Relaxed structures: I41/a CaWO4(001) on P4/mmm TlAlF4(001)

1 cell of CaWO4(001) on 2 of TlAlF4(001), with [010] along [110]; the film is strained by −1.9% and −1.9% in the plane and +1.3% along its normal. The learned potential PET-MAD placed the film on the substrate, for up to three pairs of terminations. DFT then relaxed up to 6 Å on each side of the interface, with the rest of the substrate held and the rest of the film rigid, and the same atoms of each slab alone.

The interface (6 Al, 7 Ca, 24 F, 28 O, 6 Tl and 7 W atoms), relaxed in r2SCAN+rVV10:
78
Lattice="3.623 3.623 0 -3.623 3.623 0 0 0 53.76" pbc="T T F"
Tl -3.619 3.625 7.325
F 1.804 1.823 8.215
F 1.816 5.413 8.216
F 0.002 1.495 9.989
Al -1.81 1.812 9.98
F -1.52 3.623 9.978
F 1.514 3.623 10.014
Al -1.81 5.435 9.98
F 0.002 5.756 9.971
F -1.814 1.827 11.747
F -1.799 5.423 11.746
Tl 0 0 13.116
Tl 0 3.623 13.116
F -1.812 1.812 14.475
F 1.811 1.812 14.475
Al -1.812 1.812 16.248
F 0 1.812 16.248
Al 1.811 1.812 16.248
F -1.812 3.623 16.248
F 1.812 3.623 16.248
F 0 5.434 16.248
F -1.812 1.812 18.02
F 1.811 1.812 18.02
Tl 0 0 19.379
Tl 0 3.623 19.379
F -1.893 1.97 20.759
F -1.743 5.274 20.756
F 2.119 3.633 22.293
F 0.024 2.134 22.42
Al -1.788 1.818 22.511
Al -1.788 5.45 22.508
F 0.023 5.135 22.603
F -2.052 3.636 22.695
F 1.776 2.022 24.258
F 1.945 5.276 24.254
Tl -0.039 3.588 25.093
O 0.664 1.512 27.374
O 1.436 5.527 27.382
Ca -0.764 5.32 28.337
W -0.762 1.698 28.395
O -0.501 3.247 29.299
O 2.593 3.767 29.286
O 1.295 1.369 30.171
O 0.798 5.646 30.176
W -2.571 3.507 31.143
Ca 1.051 3.507 31.148
O -1.111 3.226 32.131
O 3.213 3.793 32.127
O 1.398 1.971 33.014
O 0.705 5.046 33.013
Ca -0.759 1.695 33.999
W -0.759 5.318 34.002
O 3.142 3.162 34.985
O -1.028 3.85 34.988
O 0.785 2.039 35.862
O 1.331 4.973 35.866
Ca -2.571 3.507 36.852
W 1.052 3.506 36.85
O 2.518 3.232 37.839
O -0.415 3.784 37.836
O 0.705 1.423 38.716
O 1.398 5.594 38.717
W -0.759 1.695 39.705
Ca -0.759 5.318 39.702
O -0.481 3.162 40.688
O 2.595 3.85 40.691
O -2.268 4.974 41.596
O 0.758 5.662 41.593
W -2.57 3.506 42.564
Ca 1.052 3.507 42.592
O -1.099 3.231 43.535
O 3.203 3.783 43.535
O 1.331 1.979 44.479
O 0.773 5.037 44.482
Ca -0.76 1.695 45.38
W -0.761 5.317 45.397
O 3.068 3.138 46.388
O -0.969 3.871 46.385

The strained slab of I41/a CaWO4(001) alone (7 Ca, 28 O and 7 W atoms), relaxed in r2SCAN+rVV10:
42
Lattice="3.623 3.623 0 -3.623 3.623 0 0 0 33.6" pbc="T T F"
O 0.668 1.505 7.29
O 1.429 5.522 7.291
W -0.763 1.7 8.3
Ca -0.763 5.322 8.287
O -0.495 3.241 9.213
O 2.592 3.781 9.21
O 1.31 1.369 10.115
O 0.789 5.652 10.116
W -2.572 3.511 11.085
Ca 1.051 3.51 11.084
O -1.11 3.222 12.068
O 3.212 3.801 12.066
O 1.398 1.974 12.963
O 0.705 5.048 12.962
Ca -0.759 1.698 13.948
W -0.76 5.32 13.95
O 3.142 3.164 14.934
O -1.028 3.852 14.937
O 0.785 2.041 15.81
O 1.331 4.975 15.815
Ca -2.571 3.509 16.8
W 1.052 3.508 16.799
O 2.517 3.234 17.788
O -0.415 3.786 17.785
O 0.705 1.425 18.665
O 1.398 5.597 18.666
W -0.76 1.697 19.653
Ca -0.759 5.321 19.651
O -0.481 3.164 20.637
O 2.595 3.852 20.64
O -2.268 4.976 21.545
O 0.758 5.664 21.542
W -2.571 3.509 22.513
Ca 1.052 3.51 22.541
O -1.099 3.233 23.484
O 3.203 3.786 23.484
O 1.331 1.981 24.428
O 0.773 5.039 24.431
Ca -0.761 1.697 25.328
W -0.761 5.319 25.346
O 3.068 3.14 26.337
O -0.969 3.873 26.334
